Relaxed structures: P63/m Nb3Te4(11-20) on Pnma MoO3(100)

1 cell of Nb3Te4(11-20) on 5 of MoO3(100), with [0001] along [010]; the film is strained by +4.8% and +1.1% in the plane and −2.5% along its normal. The learned potential PET-MAD placed the film on the substrate, for up to three pairs of terminations. DFT then relaxed up to 6 Å on each side of the interface, with the rest of the substrate held and the rest of the film rigid, and the same atoms of each slab alone.

The interface (30 Mo, 18 Nb, 90 O and 24 Te atoms), relaxed in r2SCAN+rVV10:
162
Lattice="3.6869 0 0 0 19.5073 0 0 0 50.4" pbc="T T F"
O 0.919 0.112 6.819
O 0.919 4.014 6.819
O 0.919 7.915 6.819
O 0.919 11.816 6.819
O 0.919 15.718 6.819
Mo 0.919 0.282 8.475
Mo 0.919 4.184 8.475
Mo 0.919 8.085 8.475
Mo 0.919 11.987 8.475
Mo 0.919 15.888 8.475
O 0.918 2.015 8.692
O 0.918 5.917 8.692
O 0.918 9.818 8.692
O 0.918 13.72 8.692
O 0.918 17.621 8.692
O 2.762 3.886 9.016
O 2.762 7.788 9.016
O 2.762 11.689 9.016
O 2.762 15.59 9.016
O 2.762 19.492 9.016
O 0.917 0.001 10.853
O 0.917 3.903 10.853
O 0.917 7.804 10.853
O 0.917 11.706 10.853
O 0.917 15.607 10.853
O 2.76 1.88 11.153
O 2.76 5.781 11.153
O 2.76 9.682 11.153
O 2.76 13.584 11.153
O 2.76 17.485 11.153
Mo 2.764 3.609 11.381
Mo 2.764 7.511 11.381
Mo 2.764 11.412 11.381
Mo 2.764 15.313 11.381
Mo 2.764 19.215 11.381
O 2.765 3.767 13.046
O 2.765 7.669 13.046
O 2.765 11.57 13.046
O 2.765 15.472 13.046
O 2.765 19.373 13.046
O 0.922 1.817 13.64
O 0.922 5.718 13.64
O 0.922 9.62 13.64
O 0.922 13.521 13.64
O 0.922 17.422 13.64
Mo 0.922 1.651 15.306
Mo 0.922 5.553 15.306
Mo 0.922 9.454 15.306
Mo 0.922 13.355 15.306
Mo 0.922 17.257 15.306
O 0.922 3.819 15.529
O 0.922 7.721 15.529
O 0.922 11.622 15.529
O 0.922 15.524 15.529
O 0.922 19.425 15.529
O 2.765 1.95 15.837
O 2.765 5.852 15.837
O 2.765 9.753 15.837
O 2.765 13.655 15.837
O 2.765 17.556 15.837
O 0.922 1.951 17.657
O 0.922 5.853 17.657
O 0.922 9.754 17.657
O 0.922 13.655 17.657
O 0.922 17.557 17.657
O 2.765 0.082 17.965
O 2.765 3.984 17.965
O 2.765 7.885 17.965
O 2.765 11.787 17.965
O 2.765 15.688 17.965
Mo 2.765 2.25 18.188
Mo 2.765 6.152 18.188
Mo 2.765 10.053 18.188
Mo 2.765 13.955 18.188
Mo 2.765 17.856 18.188
O 2.765 2.085 19.854
O 2.765 5.986 19.854
O 2.765 9.888 19.854
O 2.765 13.789 19.854
O 2.765 17.691 19.854
O 0.922 0.134 20.449
O 0.922 4.035 20.449
O 0.922 7.937 20.449
O 0.922 11.838 20.449
O 0.922 15.74 20.449
Mo 0.922 0.226 22.119
Mo 0.922 4.181 22.11
Mo 0.922 8.1 22.105
Mo 0.922 11.952 22.113
Mo 0.922 15.81 22.105
O 0.922 1.969 22.348
O 0.922 5.927 22.326
O 0.922 9.87 22.326
O 0.922 13.778 22.358
O 0.922 17.588 22.363
O 2.765 3.891 22.63
O 2.765 7.87 22.656
O 2.765 11.79 22.726
O 2.766 19.481 22.74
O 2.766 15.666 22.79
O 0.921 7.764 24.433
O 0.922 0.034 24.535
O 0.921 3.879 24.463
O 0.921 11.649 24.56
O 2.765 5.734 24.67
O 0.922 15.668 24.701
O 2.765 1.906 24.779
O 2.766 13.552 24.78
Mo 2.766 15.267 24.818
Mo 2.764 7.47 24.924
O 2.765 9.642 24.865
Mo 2.765 3.656 24.997
Mo 2.765 11.377 25.046
O 2.765 17.578 25.023
Mo 2.761 19.331 25.033
O 2.765 7.526 26.604
O 2.765 3.821 26.668
O 2.765 11.568 26.733
O 2.765 0.157 26.768
O 2.766 15.245 26.759
Te 0.923 17.537 27.669
Nb 2.767 15.652 28.527
Te 0.922 8.472 28.702
Nb 2.766 19.274 28.957
Te 0.923 1.882 29.381
Te 0.923 13.777 29.482
Nb 0.923 10.928 29.823
Te 2.766 5.478 30.688
Nb 2.765 8.828 30.738
Te 2.767 17.349 30.947
Nb 0.924 19.405 31.345
Te 2.766 11.396 31.8
Nb 0.923 3.962 32.152
Te 2.768 1.687 32.749
Te 0.922 8.109 32.835
Nb 2.764 5.847 33.461
Te 0.923 17.915 33.938
Nb 2.765 9.865 34.283
Nb 0.928 1.043 34.929
Te 0.922 4.347 34.92
Te 0.924 11.87 34.931
Te 2.764 7.635 35.945
Nb 2.768 18.477 35.942
Te 2.768 15.167 35.96
Nb 0.921 9.642 36.601
Te 2.769 1.593 36.939
Nb 0.925 13.663 37.42
Te 2.77 11.362 38.113
Te 0.927 17.877 38.141
Nb 2.764 15.61 38.688
Te 0.924 7.86 39.038
Nb 2.765 0.244 39.505
Te 0.922 2.406 39.853
Nb 0.924 10.389 40.194
Te 0.922 14.143 40.17
Nb 2.768 8.364 41.018
Te 2.767 17.799 41.526
Nb 0.922 0.38 41.728
Te 2.773 5.624 42.059
Te 2.768 10.806 42.244
Nb 0.93 3.552 42.291
Te 2.77 1.856 43.589

The strained slab of P63/m Nb3Te4(11-20) alone (18 Nb and 24 Te atoms), relaxed in r2SCAN+rVV10:
42
Lattice="3.6869 0 0 0 19.5073 0 0 0 30.24" pbc="T T F"
Te 0.925 17.396 6.968
Te 0.924 8.49 8.26
Nb 2.769 15.752 8.258
Te 0.925 13.66 8.461
Nb 2.77 18.911 8.813
Te 0.926 1.503 8.97
Nb 0.924 10.907 9.512
Nb 2.767 8.834 10.328
Te 2.768 5.291 10.375
Te 2.768 16.887 10.719
Nb 0.925 19.057 10.997
Te 2.767 11.383 11.482
Nb 0.925 3.802 11.854
Te 2.769 1.484 12.392
Te 0.923 8.008 12.45
Nb 2.766 5.704 13.14
Te 0.924 17.772 13.617
Nb 2.766 9.722 13.962
Nb 0.929 0.9 14.608
Te 0.923 4.204 14.599
Te 0.925 11.726 14.611
Te 2.766 7.492 15.624
Te 2.769 15.024 15.639
Nb 2.769 18.334 15.621
Nb 0.922 9.498 16.28
Te 2.77 1.45 16.618
Nb 0.926 13.52 17.099
Te 2.771 11.218 17.792
Te 0.928 17.734 17.82
Nb 2.766 15.467 18.367
Te 0.926 7.716 18.717
Nb 2.767 0.101 19.184
Te 0.923 2.263 19.532
Te 0.923 14 19.849
Nb 0.926 10.246 19.873
Nb 2.769 8.22 20.697
Te 2.768 17.656 21.205
Nb 0.923 0.237 21.407
Te 2.774 5.481 21.738
Te 2.769 10.663 21.923
Nb 0.931 3.409 21.971
Te 2.771 1.712 23.268
